Relaxed structures from a DFT study of interstitial B at the (114)[1-10] symmetric tilt grain boundary in C11b MoSi2

They can include metastable forms and reference structures, such as a clean host or a free molecule. Learned potentials proposed many of the starting structures, and made any amorphous part.

A periodic cell (BMo48Si96), relaxed in r2SCAN with the first 24 atoms held:
145
Lattice="6.792 -5.9819 0 6.792 5.9819 0 0 0 24.0344" pbc="T T T"
Si 7.597 -3.349 0.242
Si 5.333 2.633 0.242
Si 9.861 2.633 0.242
Mo 2.32 -0.952 0.492
Mo 6.848 -0.952 0.492
Mo 11.376 -0.952 0.492
Si 2.655 1.518 0.981
Si 7.183 1.518 0.981
Si 11.711 1.518 0.981
Si 4.716 -1.73 1.651
Si 9.244 -1.73 1.651
Si 6.98 4.252 1.651
Si 2.054 0.121 22.04
Si 6.582 0.121 22.04
Si 11.11 0.121 22.04
Si 6.552 -2.538 22.349
Si 4.288 3.444 22.349
Si 8.816 3.444 22.349
Mo 6.556 -5.119 22.925
Mo 4.292 0.863 22.925
Mo 8.82 0.863 22.925
Si 4.53 -1.563 23.307
Si 9.058 -1.563 23.307
Si 6.794 4.419 23.307
Mo 7.046 -5.202 2.06
Mo 4.782 0.781 2.061
Mo 9.311 0.781 2.06
Si 6.97 -2.635 2.547
Si 4.706 3.348 2.551
Si 9.234 3.348 2.551
Si 2.49 -0.05 3.001
Si 11.545 -0.051 2.999
Si 7.018 -0.049 2.998
Mo 4.741 -3.476 3.505
Mo 9.269 -3.476 3.507
Mo 7.005 2.507 3.507
Si 4.747 -0.9 4.04
Si 9.276 -0.9 4.04
Si 7.011 5.081 4.043
Si 7.006 -4.334 4.472
Si 4.742 1.653 4.48
Si 9.271 1.653 4.479
Mo 2.489 -1.768 4.987
Mo 7.016 -1.768 4.979
Mo 11.543 -1.769 4.987
Si 2.485 0.787 5.496
Si 7.014 0.792 5.489
Si 11.541 0.785 5.49
Si 4.749 -2.623 5.955
Si 9.28 -2.623 5.958
Si 7.014 3.364 5.96
Mo 0.224 -0.056 6.464
Mo 4.755 -0.052 6.461
Mo 9.28 -0.055 6.46
Si 7.014 -3.488 6.948
Si 4.749 2.519 6.994
Si 9.284 2.521 6.988
Si 7.018 -0.902 7.423
Si 2.485 -0.894 7.461
Si 11.545 -0.9 7.459
Mo 11.55 1.644 7.942
Mo 7.016 1.661 7.943
Mo 2.477 1.648 7.954
Si 4.744 -1.754 8.429
Si 9.287 -1.757 8.436
Si 7.011 4.239 8.464
Si 7.022 -5.192 8.903
Si 4.742 0.786 8.895
Si 9.303 0.796 8.889
Mo 7.001 -2.614 9.393
Mo 4.733 3.352 9.41
Mo 9.282 3.364 9.401
Si 7.038 -0.02 9.873
Si 2.483 -0.114 10.033
Si 11.564 -0.117 10.011
Si 4.77 -3.481 10.32
Si 9.291 -3.452 10.349
Si 7.062 2.56 10.334
Mo 4.881 -0.901 10.853
Mo 9.237 -0.881 10.855
Mo 7.048 5.113 10.906
Si 6.834 -4.4 11.278
B 7.019 -1.486 11.349
Si 4.525 1.52 11.287
Si 9.101 1.575 11.289
Si 3.772 -2.604 12.257
Si 5.982 3.333 12.259
Si 8.449 -2.576 12.404
Mo 6.753 0.898 12.493
Mo 2.17 0.99 12.538
Mo 11.312 0.963 12.484
Si 1.878 -1.529 13.009
Si 10.94 -1.501 13.031
Si 6.397 -1.558 13.217
Si 6.618 -4.295 13.688
Si 4.322 1.724 13.676
Si 8.871 1.701 13.681
Mo 4.264 -0.789 14.096
Mo 6.537 5.188 14.091
Mo 8.813 -0.783 14.158
Si 4.339 -3.358 14.575
Si 8.889 -3.366 14.635
Si 6.614 2.627 14.569
Si 2.025 0.038 15.044
Si 11.107 0.048 15.044
Si 6.569 0.074 15.065
Mo 6.577 -2.51 15.538
Mo 4.325 3.474 15.546
Mo 8.842 3.477 15.527
Si 6.575 -5.086 16.083
Si 4.309 0.903 16.082
Si 8.845 0.907 16.09
Si 4.313 -1.654 16.521
Si 8.849 -1.65 16.547
Si 6.584 4.326 16.521
Mo 2.044 1.767 17.034
Mo 6.572 1.77 17.019
Mo 11.107 1.771 17.02
Si 2.051 -0.791 17.535
Si 6.576 -0.789 17.544
Si 11.109 -0.788 17.539
Si 6.578 -3.372 18.022
Si 4.316 2.62 18.008
Si 8.842 2.62 18.002
Mo 4.311 0.054 18.494
Mo 8.84 0.056 18.503
Mo 13.369 0.054 18.497
Si 4.313 -2.516 19.03
Si 8.843 -2.517 19.037
Si 6.577 3.466 19.031
Si 2.051 0.895 19.503
Si 6.578 0.9 19.498
Si 11.105 0.898 19.498
Mo 2.054 -1.644 19.985
Mo 6.582 -1.642 19.987
Mo 11.11 -1.643 19.987
Si 6.581 -4.238 20.5
Si 4.318 1.745 20.497
Si 8.846 1.746 20.497
Si 4.312 -0.785 20.935
Si 8.841 -0.784 20.937
Si 6.577 5.197 20.935
Mo 4.328 -3.351 21.432
Mo 8.856 -3.352 21.434
Mo 6.592 2.631 21.432

A periodic cell (BMo48Si96), relaxed in r2SCAN with the first 24 atoms held:
145
Lattice="6.792 -5.9819 0 6.792 5.9819 0 0 0 24.0344" pbc="T T T"
Si 7.597 -3.349 0.242
Si 5.333 2.633 0.242
Si 9.861 2.633 0.242
Mo 2.32 -0.952 0.492
Mo 6.848 -0.952 0.492
Mo 11.376 -0.952 0.492
Si 2.655 1.518 0.981
Si 7.183 1.518 0.981
Si 11.711 1.518 0.981
Si 4.716 -1.73 1.651
Si 9.244 -1.73 1.651
Si 6.98 4.252 1.651
Si 2.054 0.121 22.04
Si 6.582 0.121 22.04
Si 11.11 0.121 22.04
Si 6.552 -2.538 22.349
Si 4.288 3.444 22.349
Si 8.816 3.444 22.349
Mo 6.556 -5.119 22.925
Mo 4.292 0.863 22.925
Mo 8.82 0.863 22.925
Si 4.53 -1.563 23.307
Si 9.058 -1.563 23.307
Si 6.794 4.419 23.307
Mo 7.02 -5.202 2.053
Mo 4.757 0.78 2.054
Mo 9.284 0.779 2.054
Si 6.948 -2.634 2.546
Si 4.684 3.348 2.543
Si 9.212 3.348 2.542
Si 2.459 -0.048 2.993
Si 6.986 -0.049 2.995
Si 11.514 -0.047 2.995
Mo 4.705 -3.473 3.501
Mo 9.234 -3.473 3.5
Mo 6.969 2.508 3.498
Si 4.704 -0.897 4.034
Si 9.23 -0.897 4.037
Si 6.965 5.085 4.03
Si 6.96 -4.324 4.47
Si 4.698 1.656 4.471
Si 9.225 1.652 4.465
Mo 2.436 -1.763 4.97
Mo 6.963 -1.764 4.976
Mo 11.492 -1.765 4.971
Si 2.427 0.798 5.479
Si 6.954 0.79 5.483
Si 11.481 0.796 5.484
Si 9.218 -2.612 5.949
Si 6.951 3.365 5.942
Si 4.69 -2.614 5.95
Mo 0.157 -0.045 6.436
Mo 4.685 -0.049 6.451
Mo 9.214 -0.047 6.451
Si 9.201 2.502 6.94
Si 6.942 -3.449 6.981
Si 4.68 2.525 6.971
Si 2.412 -0.889 7.412
Si 6.941 -0.889 7.449
Si 11.466 -0.887 7.434
Mo 6.942 1.65 7.929
Mo 2.405 1.663 7.929
Mo 11.444 1.663 7.938
Si 4.672 -1.745 8.436
Si 6.915 4.242 8.4
Si 9.195 -1.735 8.451
Si 6.911 -5.16 8.857
Si 4.682 0.803 8.879
Si 9.186 0.801 8.894
Mo 6.921 -2.613 9.386
Mo 4.665 3.358 9.356
Mo 9.164 3.375 9.385
Si 2.383 -0.008 9.875
Si 6.944 -0.118 10.015
Si 11.404 -0.095 9.964
Si 4.672 -3.423 10.346
Si 9.26 -3.418 10.32
Si 6.916 2.517 10.304
Mo 6.902 5.156 10.77
Mo 4.593 -0.872 10.857
Mo 9.221 -0.86 10.898
Si 6.765 -4.405 11.263
Si 4.56 1.6 11.284
Si 9.079 1.599 11.279
Si 2.165 -1.617 11.668
Si 8.294 -2.693 12.31
Si 6.136 3.386 12.337
Si 4.084 -2.59 12.529
Mo 2.27 0.832 12.494
Mo 6.807 0.961 12.494
Mo 11.258 0.966 12.525
Si 10.994 -1.551 12.982
Si 6.497 -1.493 13.067
B 2.22 -1.449 13.633
Si 6.646 -4.312 13.686
Si 4.414 1.679 13.69
Si 8.925 1.691 13.699
Mo 8.882 -0.807 14.089
Mo 6.675 5.164 14.101
Mo 4.366 -0.797 14.192
Si 8.948 -3.374 14.593
Si 6.699 2.621 14.582
Si 4.427 -3.416 14.692
Si 11.193 0.005 15.039
Si 2.105 0.058 15.086
Si 6.666 0.052 15.065
Mo 4.382 3.462 15.536
Mo 6.653 -2.521 15.56
Mo 8.922 3.455 15.573
Si 6.643 -5.102 16.086
Si 4.381 0.897 16.104
Si 8.915 0.886 16.091
Si 8.911 -1.669 16.527
Si 6.643 4.312 16.534
Si 4.39 -1.663 16.576
Mo 2.103 1.76 17.031
Mo 6.641 1.762 17.031
Mo 11.16 1.747 17.051
Si 6.635 -0.798 17.549
Si 11.157 -0.804 17.54
Si 2.104 -0.801 17.556
Si 6.629 -3.373 18.017
Si 4.364 2.613 18.007
Si 8.893 2.599 18.042
Mo 4.357 0.049 18.513
Mo 8.886 0.043 18.502
Mo 13.412 0.045 18.501
Si 4.353 -2.525 19.048
Si 8.879 -2.523 19.036
Si 6.614 3.459 19.037
Si 2.084 0.893 19.504
Si 6.614 0.893 19.503
Si 11.142 0.885 19.513
Mo 2.083 -1.648 19.996
Mo 6.611 -1.648 19.993
Mo 11.138 -1.649 19.989
Si 6.606 -4.241 20.501
Si 4.34 1.743 20.502
Si 8.868 1.738 20.506
Si 4.332 -0.787 20.942
Si 8.86 -0.79 20.938
Si 6.595 5.193 20.938
Mo 4.344 -3.356 21.438
Mo 8.871 -3.354 21.433
Mo 6.607 2.628 21.434

A periodic cell (BMo48Si96), relaxed in r2SCAN with the first 24 atoms held:
145
Lattice="6.792 -5.9819 0 6.792 5.9819 0 0 0 24.0344" pbc="T T T"
Si 7.597 -3.349 0.242
Si 5.333 2.633 0.242
Si 9.861 2.633 0.242
Mo 2.32 -0.952 0.492
Mo 6.848 -0.952 0.492
Mo 11.376 -0.952 0.492
Si 2.655 1.518 0.981
Si 7.183 1.518 0.981
Si 11.711 1.518 0.981
Si 4.716 -1.73 1.651
Si 9.244 -1.73 1.651
Si 6.98 4.252 1.651
Si 2.054 0.121 22.04
Si 6.582 0.121 22.04
Si 11.11 0.121 22.04
Si 6.552 -2.538 22.349
Si 4.288 3.444 22.349
Si 8.816 3.444 22.349
Mo 6.556 -5.119 22.925
Mo 4.292 0.863 22.925
Mo 8.82 0.863 22.925
Si 4.53 -1.563 23.307
Si 9.058 -1.563 23.307
Si 6.794 4.419 23.307
Mo 7.051 -5.205 2.063
Mo 4.787 0.777 2.062
Mo 9.315 0.777 2.064
Si 6.974 -2.639 2.553
Si 4.711 3.342 2.553
Si 9.238 3.342 2.554
Si 2.495 -0.058 3
Si 7.024 -0.055 3.003
Si 11.552 -0.057 3.003
Mo 4.748 -3.484 3.51
Mo 9.275 -3.483 3.506
Mo 7.012 2.499 3.511
Si 4.755 -0.911 4.044
Si 9.283 -0.91 4.045
Si 7.02 5.071 4.046
Si 7.014 -4.341 4.482
Si 4.752 1.641 4.481
Si 9.279 1.642 4.485
Mo 2.497 -1.783 4.989
Mo 7.027 -1.781 4.991
Mo 11.554 -1.78 4.993
Si 2.495 0.767 5.486
Si 7.026 0.776 5.503
Si 11.554 0.776 5.499
Si 4.76 -2.638 5.965
Si 9.29 -2.639 5.957
Si 7.027 3.346 5.972
Mo 0.238 -0.071 6.468
Mo 4.765 -0.072 6.46
Mo 9.298 -0.071 6.468
Si 7.028 -3.483 6.987
Si 4.762 2.486 6.982
Si 9.295 2.497 7
Si 2.498 -0.922 7.462
Si 7.027 -0.908 7.463
Si 11.566 -0.912 7.458
Mo 2.508 1.623 7.935
Mo 7.023 1.632 7.964
Mo 11.563 1.627 7.96
Si 9.289 -1.768 8.43
Si 4.755 -1.773 8.453
Si 7.028 4.215 8.47
Si 7.037 -5.213 8.901
Si 4.777 0.755 8.88
Si 9.312 0.763 8.906
Mo 7.023 -2.64 9.403
Mo 4.752 3.344 9.448
Mo 9.284 3.331 9.408
Si 2.525 -0.15 10.013
Si 11.616 -0.096 10.023
Si 7.062 -0.145 10.05
Si 4.796 -3.462 10.34
Si 9.192 -3.546 10.255
Si 7.073 2.532 10.358
Mo 9.423 -0.958 10.849
Mo 4.807 -0.912 10.877
Mo 7.078 5.109 10.888
Si 4.718 1.451 11.224
Si 6.82 -4.42 11.311
Si 9.057 1.472 11.288
B 3.835 3.206 11.61
Si 3.687 -2.632 12.235
Si 8.233 -2.575 12.264
Si 6.074 3.393 12.302
Mo 2.293 1.035 12.462
Mo 11.259 0.966 12.515
Mo 6.7 0.997 12.566
Si 1.872 -1.472 13.017
Si 6.367 -1.502 13.031
Si 10.931 -1.446 13.124
Si 6.586 -4.26 13.686
Si 4.377 1.711 13.705
Si 8.843 1.751 13.675
Mo 4.244 -0.774 14.088
Mo 8.779 -0.762 14.103
Mo 6.493 5.19 14.099
Si 4.332 -3.328 14.568
Si 8.87 -3.323 14.56
Si 6.609 2.645 14.595
Si 2.018 0.069 15.028
Si 6.542 0.06 15.048
Si 11.072 0.096 15.072
Mo 6.567 -2.491 15.531
Mo 4.301 3.494 15.53
Mo 8.832 3.503 15.538
Si 6.565 -5.068 16.075
Si 4.295 0.912 16.082
Si 8.821 0.925 16.076
Si 4.305 -1.639 16.517
Si 8.829 -1.635 16.516
Si 6.565 4.345 16.522
Mo 2.034 1.786 17.007
Mo 6.561 1.784 17.027
Mo 11.089 1.787 17.019
Si 2.039 -0.774 17.53
Si 6.568 -0.776 17.533
Si 11.093 -0.775 17.538
Si 6.567 -3.349 17.998
Si 4.303 2.63 18.004
Si 8.832 2.634 18.002
Mo 4.303 0.067 18.493
Mo 8.83 0.066 18.494
Mo 13.358 0.068 18.494
Si 4.305 -2.505 19.028
Si 8.833 -2.506 19.024
Si 6.57 3.476 19.028
Si 2.042 0.908 19.491
Si 6.571 0.907 19.497
Si 11.098 0.909 19.494
Mo 2.048 -1.634 19.984
Mo 6.576 -1.636 19.984
Mo 11.103 -1.635 19.984
Si 6.577 -4.231 20.493
Si 4.312 1.751 20.494
Si 8.841 1.752 20.494
Si 4.309 -0.78 20.933
Si 8.836 -0.78 20.932
Si 6.572 5.203 20.932
Mo 4.324 -3.347 21.431
Mo 8.852 -3.347 21.43
Mo 6.588 2.635 21.432

A periodic cell (BMo48Si96), relaxed in r2SCAN with the first 24 atoms held:
145
Lattice="6.792 -5.9819 0 6.792 5.9819 0 0 0 24.0344" pbc="T T T"
Si 7.597 -3.349 0.242
Si 5.333 2.633 0.242
Si 9.861 2.633 0.242
Mo 2.32 -0.952 0.492
Mo 6.848 -0.952 0.492
Mo 11.376 -0.952 0.492
Si 2.655 1.518 0.981
Si 7.183 1.518 0.981
Si 11.711 1.518 0.981
Si 4.716 -1.73 1.651
Si 9.244 -1.73 1.651
Si 6.98 4.252 1.651
Si 2.054 0.121 22.04
Si 6.582 0.121 22.04
Si 11.11 0.121 22.04
Si 6.552 -2.538 22.349
Si 4.288 3.444 22.349
Si 8.816 3.444 22.349
Mo 6.556 -5.119 22.925
Mo 4.292 0.863 22.925
Mo 8.82 0.863 22.925
Si 4.53 -1.563 23.307
Si 9.058 -1.563 23.307
Si 6.794 4.419 23.307
Mo 7.05 -5.206 2.067
Mo 4.785 0.778 2.075
Mo 9.313 0.778 2.069
Si 6.972 -2.646 2.535
Si 4.71 3.341 2.551
Si 9.236 3.344 2.551
Si 2.493 -0.059 3
Si 7.022 -0.058 2.993
Si 11.553 -0.059 2.995
Mo 4.747 -3.483 3.509
Mo 9.274 -3.483 3.516
Mo 7.009 2.498 3.525
Si 9.29 -0.909 4.035
Si 7.017 5.07 4.045
Si 4.752 -0.902 4.053
Si 7.018 -4.347 4.474
Si 4.745 1.639 4.487
Si 9.28 1.644 4.477
Mo 2.493 -1.778 5
Mo 7.021 -1.785 4.975
Mo 11.553 -1.786 4.999
Si 2.498 0.771 5.504
Si 7.024 0.782 5.491
Si 11.562 0.772 5.485
Si 4.75 -2.646 5.936
Si 9.298 -2.647 5.953
Si 7.02 3.346 5.979
Mo 0.229 -0.071 6.468
Mo 4.773 -0.073 6.505
Mo 9.307 -0.061 6.458
Si 7.003 -3.506 6.971
Si 4.758 2.515 6.999
Si 9.26 2.487 6.994
Si 7.208 -1.01 7.305
Si 2.461 -0.895 7.468
Si 11.558 -0.915 7.462
Mo 11.55 1.627 7.947
Mo 2.468 1.644 7.96
Mo 7.003 1.581 7.994
Si 4.59 -1.911 8.374
Si 9.315 -1.752 8.477
Si 7.009 4.22 8.477
B 5.952 -0.476 8.744
Si 7.026 -5.195 8.917
Si 9.308 0.771 8.924
Si 4.575 0.943 8.98
Mo 6.998 -2.589 9.359
Mo 9.258 3.338 9.402
Mo 4.747 3.359 9.409
Si 11.598 -0.093 10.022
Si 2.501 -0.132 10.08
Si 7.195 -0.092 10.326
Si 4.79 -3.461 10.351
Si 9.274 -3.428 10.371
Si 7.04 2.544 10.373
Mo 4.858 -0.884 10.82
Mo 9.414 -0.891 10.888
Mo 7.064 5.118 10.901
Si 6.83 -4.386 11.295
Si 9.089 1.571 11.331
Si 4.494 1.553 11.352
Si 3.773 -2.578 12.27
Si 8.322 -2.56 12.333
Si 5.98 3.393 12.275
Mo 2.162 1.002 12.542
Mo 11.288 0.977 12.497
Mo 6.659 1.002 12.568
Si 1.869 -1.504 13.028
Si 6.393 -1.504 13.017
Si 10.919 -1.497 13.047
Si 6.607 -4.231 13.68
Si 4.311 1.74 13.714
Si 8.825 1.747 13.697
Mo 4.26 -0.765 14.084
Mo 8.789 -0.754 14.109
Mo 6.518 5.222 14.091
Si 4.336 -3.331 14.576
Si 8.86 -3.329 14.604
Si 6.588 2.665 14.597
Si 2.023 0.069 15.04
Si 6.554 0.07 15.047
Si 11.086 0.075 15.041
Mo 6.563 -2.483 15.54
Mo 4.299 3.503 15.547
Mo 8.832 3.502 15.535
Si 6.564 -5.062 16.079
Si 4.3 0.918 16.087
Si 8.828 0.922 16.085
Si 4.306 -1.633 16.515
Si 8.83 -1.628 16.524
Si 6.57 4.351 16.523
Mo 2.036 1.787 17.025
Mo 6.562 1.788 17.029
Mo 11.091 1.789 17.017
Si 2.041 -0.771 17.533
Si 6.566 -0.771 17.535
Si 11.096 -0.769 17.535
Si 6.568 -3.345 18.002
Si 4.304 2.637 18.007
Si 8.832 2.637 18.004
Mo 4.302 0.069 18.497
Mo 8.83 0.07 18.499
Mo 13.359 0.07 18.496
Si 4.307 -2.503 19.027
Si 8.834 -2.504 19.03
Si 6.57 3.479 19.03
Si 2.043 0.909 19.498
Si 6.571 0.91 19.498
Si 11.099 0.91 19.495
Mo 2.049 -1.634 19.987
Mo 6.576 -1.634 19.988
Mo 11.104 -1.633 19.988
Si 6.577 -4.229 20.494
Si 4.313 1.752 20.495
Si 8.841 1.752 20.495
Si 4.309 -0.779 20.934
Si 8.837 -0.778 20.934
Si 6.573 5.204 20.934
Mo 4.324 -3.347 21.433
Mo 8.852 -3.347 21.435
Mo 6.588 2.635 21.436

A periodic cell (BMo48Si96), relaxed in r2SCAN with the first 24 atoms held:
145
Lattice="6.792 -5.9819 0 6.792 5.9819 0 0 0 24.0344" pbc="T T T"
Si 7.597 -3.349 0.242
Si 5.333 2.633 0.242
Si 9.861 2.633 0.242
Mo 2.32 -0.952 0.492
Mo 6.848 -0.952 0.492
Mo 11.376 -0.952 0.492
Si 2.655 1.518 0.981
Si 7.183 1.518 0.981
Si 11.711 1.518 0.981
Si 4.716 -1.73 1.651
Si 9.244 -1.73 1.651
Si 6.98 4.252 1.651
Si 2.054 0.121 22.04
Si 6.582 0.121 22.04
Si 11.11 0.121 22.04
Si 6.552 -2.538 22.349
Si 4.288 3.444 22.349
Si 8.816 3.444 22.349
Mo 6.556 -5.119 22.925
Mo 4.292 0.863 22.925
Mo 8.82 0.863 22.925
Si 4.53 -1.563 23.307
Si 9.058 -1.563 23.307
Si 6.794 4.419 23.307
Mo 7.041 -5.205 2.067
Mo 4.779 0.779 2.069
Mo 9.307 0.779 2.074
Si 6.964 -2.644 2.534
Si 4.705 3.346 2.55
Si 9.231 3.344 2.551
Si 2.484 -0.055 2.995
Si 7.016 -0.056 2.992
Si 11.544 -0.056 2.999
Mo 4.737 -3.479 3.517
Mo 9.264 -3.48 3.509
Mo 7.003 2.501 3.525
Si 4.734 -0.904 4.037
Si 7.007 5.074 4.044
Si 9.273 -0.898 4.051
Si 6.997 -4.342 4.473
Si 4.734 1.649 4.477
Si 9.269 1.644 4.487
Mo 2.482 -1.779 4.998
Mo 7.012 -1.78 4.975
Mo 11.541 -1.773 4.997
Si 2.468 0.78 5.488
Si 7.007 0.788 5.491
Si 11.531 0.779 5.501
Si 9.281 -2.641 5.932
Si 4.732 -2.638 5.953
Si 7.012 3.354 5.976
Mo 0.226 -0.062 6.467
Mo 4.731 -0.052 6.464
Mo 9.268 -0.069 6.501
Si 7.032 -3.497 6.976
Si 4.779 2.495 6.992
Si 9.277 2.522 7.002
Si 6.828 -1.005 7.304
Si 2.477 -0.906 7.462
Si 11.579 -0.883 7.46
Mo 2.482 1.635 7.951
Mo 7.033 1.592 7.991
Mo 11.568 1.659 7.954
Si 9.456 -1.909 8.361
Si 4.715 -1.735 8.488
Si 7.019 4.231 8.473
B 8.117 -0.473 8.717
Si 7.024 -5.181 8.918
Si 4.742 0.791 8.93
Si 9.482 0.959 8.994
Mo 7.014 -2.571 9.368
Mo 4.758 3.349 9.391
Mo 9.266 3.371 9.409
Si 2.477 -0.089 10.03
Si 11.572 -0.114 10.046
Si 6.897 -0.057 10.265
Si 4.809 -3.409 10.365
Si 9.299 -3.435 10.361
Si 7.052 2.572 10.374
Mo 9.28 -0.858 10.791
Mo 4.727 -0.858 10.912
Mo 7.045 5.13 10.896
Si 6.831 -4.383 11.303
Si 4.531 1.595 11.322
Si 9.063 1.565 11.35
Si 3.739 -2.638 12.306
Si 8.333 -2.569 12.319
Si 6.006 3.392 12.308
Mo 2.218 0.983 12.509
Mo 11.304 0.957 12.494
Mo 6.708 0.993 12.56
Si 1.878 -1.503 13.015
Si 6.409 -1.522 13.034
Si 10.92 -1.509 13.018
Si 6.607 -4.248 13.686
Si 4.339 1.729 13.703
Si 8.849 1.728 13.722
Mo 4.274 -0.778 14.096
Mo 8.804 -0.773 14.105
Mo 6.546 5.214 14.099
Si 4.356 -3.344 14.588
Si 8.882 -3.34 14.591
Si 6.611 2.655 14.599
Si 2.043 0.058 15.042
Si 11.103 0.059 15.037
Si 6.563 0.058 15.051
Mo 6.583 -2.494 15.541
Mo 4.316 3.491 15.548
Mo 8.85 3.49 15.545
Si 6.581 -5.071 16.08
Si 4.314 0.91 16.085
Si 8.844 0.908 16.091
Si 4.321 -1.643 16.523
Si 8.849 -1.64 16.524
Si 6.585 4.341 16.526
Mo 2.049 1.779 17.022
Mo 6.576 1.779 17.027
Mo 11.106 1.779 17.02
Si 2.053 -0.778 17.535
Si 6.58 -0.78 17.538
Si 11.108 -0.778 17.535
Si 6.58 -3.353 18.004
Si 4.316 2.631 18.005
Si 8.844 2.63 18.005
Mo 4.313 0.063 18.497
Mo 8.841 0.063 18.499
Mo 13.37 0.064 18.497
Si 4.315 -2.509 19.029
Si 8.843 -2.509 19.03
Si 6.579 3.473 19.031
Si 2.052 0.904 19.497
Si 6.579 0.905 19.499
Si 11.107 0.905 19.497
Mo 2.055 -1.638 19.988
Mo 6.583 -1.638 19.988
Mo 11.111 -1.638 19.988
Si 6.582 -4.233 20.495
Si 4.318 1.749 20.495
Si 8.847 1.749 20.496
Si 4.314 -0.782 20.935
Si 8.841 -0.782 20.935
Si 6.578 5.201 20.934
Mo 4.328 -3.349 21.434
Mo 8.856 -3.349 21.434
Mo 6.592 2.633 21.436

A periodic cell (BMo48Si96), relaxed in r2SCAN with the first 24 atoms held:
145
Lattice="6.792 -5.9819 0 6.792 5.9819 0 0 0 24.0344" pbc="T T T"
Si 7.597 -3.349 0.242
Si 5.333 2.633 0.242
Si 9.861 2.633 0.242
Mo 2.32 -0.952 0.492
Mo 6.848 -0.952 0.492
Mo 11.376 -0.952 0.492
Si 2.655 1.518 0.981
Si 7.183 1.518 0.981
Si 11.711 1.518 0.981
Si 4.716 -1.73 1.651
Si 9.244 -1.73 1.651
Si 6.98 4.252 1.651
Si 2.054 0.121 22.04
Si 6.582 0.121 22.04
Si 11.11 0.121 22.04
Si 6.552 -2.538 22.349
Si 4.288 3.444 22.349
Si 8.816 3.444 22.349
Mo 6.556 -5.119 22.925
Mo 4.292 0.863 22.925
Mo 8.82 0.863 22.925
Si 4.53 -1.563 23.307
Si 9.058 -1.563 23.307
Si 6.794 4.419 23.307
Mo 7.037 -5.196 2.057
Mo 4.773 0.786 2.057
Mo 9.301 0.786 2.057
Si 6.962 -2.627 2.549
Si 4.698 3.354 2.549
Si 9.227 3.355 2.549
Si 2.478 -0.042 2.999
Si 7.006 -0.041 2.999
Si 11.535 -0.041 2.999
Mo 4.729 -3.466 3.504
Mo 9.256 -3.466 3.504
Mo 6.991 2.517 3.504
Si 4.731 -0.888 4.04
Si 9.259 -0.888 4.036
Si 6.995 5.095 4.04
Si 6.99 -4.316 4.478
Si 4.725 1.666 4.476
Si 9.253 1.666 4.476
Mo 2.468 -1.753 4.979
Mo 6.998 -1.754 4.98
Mo 11.525 -1.752 4.983
Si 2.464 0.803 5.488
Si 6.99 0.807 5.488
Si 11.52 0.81 5.49
Si 4.728 -2.6 5.957
Si 9.254 -2.605 5.953
Si 6.991 3.381 5.957
Mo 9.255 -0.034 6.448
Mo 0.2 -0.033 6.46
Mo 4.728 -0.032 6.456
Si 6.991 -3.443 6.984
Si 4.721 2.535 6.978
Si 9.253 2.544 6.981
Si 6.986 -0.872 7.446
Si 11.517 -0.869 7.44
Si 2.462 -0.872 7.452
Mo 2.464 1.672 7.941
Mo 6.967 1.678 7.938
Mo 11.517 1.681 7.938
Si 9.239 -1.721 8.421
Si 6.985 4.265 8.447
Si 4.72 -1.718 8.451
Si 7 -5.161 8.891
Si 4.716 0.812 8.89
Si 9.239 0.838 8.868
Mo 6.98 -2.598 9.4
Mo 4.709 3.411 9.435
Mo 9.234 3.389 9.379
Si 11.509 -0.031 9.941
Si 2.459 -0.088 10.026
Si 6.945 -0.076 9.976
Si 4.747 -3.392 10.326
Si 9.299 -3.447 10.289
Si 7.004 2.567 10.31
Mo 9.242 -0.793 10.785
Mo 4.741 -0.842 10.879
Mo 6.976 5.141 10.873
Si 6.799 -4.4 11.272
Si 4.619 1.603 11.251
Si 9.076 1.614 11.259
Si 8.2 -2.58 12.13
Si 11.139 -1.523 12.159
Si 3.778 -2.616 12.309
Si 6.391 3.355 12.425
Mo 6.773 0.955 12.511
Mo 11.281 0.951 12.489
Mo 2.298 1.059 12.511
Si 1.946 -1.45 12.996
Si 6.401 -1.549 13.046
B 10.121 -2.79 13.422
Si 6.614 -4.303 13.68
Si 4.527 1.589 13.717
Si 8.916 1.661 13.676
Mo 8.907 -0.862 14.051
Mo 4.297 -0.81 14.129
Mo 6.59 5.174 14.129
Si 4.371 -3.391 14.587
Si 8.75 -3.437 14.709
Si 6.658 2.604 14.653
Si 6.649 -0.002 15.047
Si 11.142 -0.009 14.987
Si 2.052 0.011 15.055
Mo 6.595 -2.52 15.543
Mo 4.344 3.427 15.569
Mo 8.879 3.445 15.552
Si 6.582 -5.118 16.087
Si 4.336 0.873 16.099
Si 8.891 0.874 16.07
Si 4.33 -1.676 16.54
Si 8.872 -1.678 16.545
Si 6.603 4.31 16.541
Mo 2.058 1.741 17.043
Mo 6.61 1.737 17.034
Mo 11.129 1.738 17.016
Si 2.067 -0.813 17.544
Si 6.591 -0.808 17.541
Si 11.132 -0.807 17.533
Si 6.59 -3.384 18.015
Si 4.332 2.602 18.002
Si 8.864 2.601 18.004
Mo 4.327 0.038 18.506
Mo 8.859 0.035 18.488
Mo 13.385 0.038 18.504
Si 4.326 -2.533 19.033
Si 8.856 -2.534 19.039
Si 6.592 3.449 19.035
Si 2.06 0.879 19.514
Si 6.592 0.883 19.504
Si 11.119 0.884 19.497
Mo 2.066 -1.657 19.989
Mo 6.593 -1.654 19.986
Mo 11.119 -1.654 19.988
Si 6.589 -4.246 20.501
Si 4.327 1.738 20.499
Si 8.855 1.736 20.497
Si 4.319 -0.793 20.938
Si 8.848 -0.792 20.935
Si 6.582 5.189 20.937
Mo 4.334 -3.358 21.431
Mo 8.861 -3.357 21.436
Mo 6.599 2.624 21.433
